Relaxed surfaces of Hf2ClBr6 (C2/m)

Miller indices refer to the conventional cell with roughly a = 6.5 Å, b = 26.4 Å, c = 6.7 Å, beta = 108.2°. A slab's termination, or an adsorbate's site, needn't be the most stable one. Unless it was free, the lattice is the bulk crystal's, which may come from another functional.

A (021) slab (24 Br, 4 Cl and 8 Hf atoms), relaxed in r2SCAN+rVV10:
36
Lattice="6.4936 0 0 1.1836 14.6525 0 0 0 28.3971" pbc="T T F"
Br 2.231 4.337 7.521
Br 5.341 2.531 8.455
Br 2.142 1.022 9.215
Hf 3.246 3.58 9.632
Cl 6.65 13.927 9.83
Br 4.262 5.699 10.369
Hf 6.495 1.35 10.701
Br 3.327 12.361 10.805
Br 1.148 3.843 11.18
Br 6.533 10.814 11.516
Br 4.353 2.306 11.889
Hf 1.186 13.306 11.995
Br 3.424 8.97 12.312
Cl 1.029 0.733 12.867
Hf 4.43 11.087 13.059
Br 6.676 7.061 13.212
Br 5.534 13.646 13.475
Br 3.288 5.296 14.162
Br 2.326 12.12 14.235
Br 6.574 3.769 14.922
Br 5.432 10.355 15.185
Hf 1.184 6.329 15.338
Cl 3.402 2.03 15.53
Br 2.19 8.445 16.085
Hf 4.428 4.109 16.402
Br 0.077 0.457 16.508
Br 5.575 6.601 16.881
Br 4.466 13.573 17.218
Br 2.287 5.055 17.592
Hf 4.429 1.413 17.696
Br 1.352 11.717 18.028
Cl 5.458 3.489 18.567
Hf 2.368 13.836 18.765
Br 2.288 1.741 19.182
Br 5.583 0.233 19.942
Br 3.383 13.078 20.876

A (001) slab (24 Br, 4 Cl and 8 Hf atoms), relaxed in r2SCAN+rVV10:
36
Lattice="6.4936 0 0 -3.2468 13.1988 0 0 0 24.7301" pbc="T T F"
Cl 5.471 0 7.517
Br 2.244 5.545 7.61
Br -1.003 7.654 7.61
Br 2.147 1.834 7.722
Br 5.352 3.534 7.694
Br 2.105 9.664 7.694
Br -1.1 11.365 7.722
Hf 0.003 1.497 9.203
Hf 3.248 3.958 9.202
Hf 0.001 9.24 9.202
Hf 3.25 11.702 9.203
Br 4.35 1.835 10.684
Br 1.141 3.538 10.707
Br -2.105 9.661 10.707
Br 1.103 11.364 10.684
Br 4.251 5.542 10.797
Br 1.004 7.657 10.797
Cl 1.024 0 10.891
Cl 3.406 0 13.839
Br 0.18 5.542 13.933
Br 3.427 7.657 13.933
Br 0.081 1.835 14.047
Br 3.289 3.538 14.024
Br 0.042 9.661 14.024
Br 3.327 11.364 14.047
Hf 4.428 1.497 15.528
Hf 1.183 3.958 15.528
Hf -2.064 9.24 15.528
Hf 1.181 11.702 15.528
Br 2.283 1.834 17.008
Br 5.572 3.534 17.037
Br 2.325 9.664 17.037
Br -0.964 11.365 17.008
Br 2.187 5.545 17.12
Br -1.06 7.654 17.12
Cl 5.453 0 17.213

A (010) slab (12 Br, 2 Cl and 4 Hf atoms), relaxed in r2SCAN+rVV10:
18
Lattice="6.4936 0 0 -2.0632 6.3629 0 0 0 26.0444" pbc="T T F"
Br 4.255 1.587 7.473
Br 0.176 4.776 7.473
Hf 3.247 0 9.06
Br 1.148 1.511 9.491
Br 3.283 4.852 9.491
Br 4.351 1.484 11.188
Br 0.08 4.879 11.188
Hf 0 0 11.527
Cl 1.027 1.686 13.022
Cl 3.404 4.677 13.022
Hf 0 0 14.518
Br 4.351 1.484 14.856
Br 0.08 4.879 14.856
Br 1.148 1.511 16.553
Br 3.283 4.852 16.553
Hf 3.247 0 16.984
Br 4.255 1.587 18.571
Br 0.176 4.776 18.571

A (111) slab (36 Br, 6 Cl and 12 Hf atoms), relaxed in r2SCAN+rVV10 with the first 24 atoms held:
54
Lattice="10.6633 0 0 2.6054 13.3402 0 0 0 29.1803" pbc="T T F"
Br 5.47 3.197 11.91
Br 10.807 7.323 12.409
Br 5.309 7.305 12.527
Br 10.662 10.99 12.915
Br 5.454 10.963 13.096
Hf 8.058 11.291 13.052
Br 8.057 1.252 13.444
Hf 5.452 0.924 13.488
Br 2.848 1.225 13.624
Br 8.202 4.91 14.013
Br 2.703 4.892 14.131
Hf 5.452 8.603 14.615
Br 8.041 9.018 14.63
Br 2.864 9.004 14.721
Cl 2.657 12.499 15.167
Cl 8.248 12.493 15.206
Br 5.435 2.648 15.653
Br 10.922 2.634 15.744
Hf 2.847 3.049 15.758
Br 5.596 6.76 16.243
Br 10.761 6.742 16.361
Br 5.451 10.427 16.749
Br 10.906 10.4 16.929
Hf 2.847 10.728 16.885
Cl 10.433 0.274 7.662
Br 10.634 7.778 8.714
Br 5.046 11.318 8.729
Br 10.81 11.417 9.151
Br 2.429 2.19 9.336
Hf 2.74 11.894 9.414
Br 8.184 1.921 9.724
Hf 10.789 1.434 9.828
Br 7.906 5.519 10.332
Hf 10.691 9.144 10.765
Br 8.11 9.575 10.845
Br 2.622 9.561 10.888
Cl 7.875 13.063 11.326
Cl 2.871 13.053 11.57
Br 10.657 3.26 11.889
Hf 8.053 3.64 11.915
Hf 0.241 0.348 17.327
Br 2.839 0.707 17.31
Br 8.292 0.708 17.423
Br 2.993 4.354 17.841
Br 7.993 4.558 17.91
Hf 10.867 8.02 18.41
Br 2.759 8.561 18.619
Br 8.602 8.812 19.039
Cl 3.012 11.933 19.05
Hf 8.185 2.66 19.419
Br 10.741 2.019 19.536
Br 5.917 1.722 19.766
Br 11.109 6.302 20.159
Br 8.421 3.713 21.631

A (010) slab (24 Br, 4 Cl and 8 Hf atoms), relaxed in r2SCAN+rVV10 with the first 20 atoms held:
36
Lattice="6.4936 0 0 -2.0632 6.3629 0 0 0 39.2432" pbc="T T F"
Cl 1.015 1.684 13.022
Cl 3.415 4.679 13.022
Hf 0 0 14.525
Br 4.35 1.481 14.843
Br 0.081 4.882 14.843
Br 1.143 1.508 16.545
Br 3.288 4.855 16.545
Hf 3.247 0 16.957
Br 4.252 1.593 18.544
Br 0.179 4.77 18.544
Br 1.005 1.593 20.699
Br 3.425 4.77 20.699
Hf 0 0 22.286
Br 4.389 1.508 22.699
Br 0.041 4.855 22.699
Br 1.103 1.481 24.401
Br 3.328 4.882 24.401
Hf 3.247 0 24.719
Cl 4.262 1.684 26.221
Cl 0.168 4.679 26.221
Br 4.255 1.587 7.473
Br 0.176 4.776 7.473
Hf 3.247 0 9.06
Br 1.148 1.511 9.491
Br 3.283 4.852 9.491
Br 4.351 1.484 11.188
Br 0.08 4.879 11.188
Hf 0 0 11.527
Hf 3.247 0 27.717
Br 1.104 1.484 28.055
Br 3.327 4.879 28.055
Br 4.395 1.511 29.752
Br 0.036 4.852 29.752
Hf 0 0 30.183
Br 1.008 1.587 31.77
Br 3.422 4.776 31.77
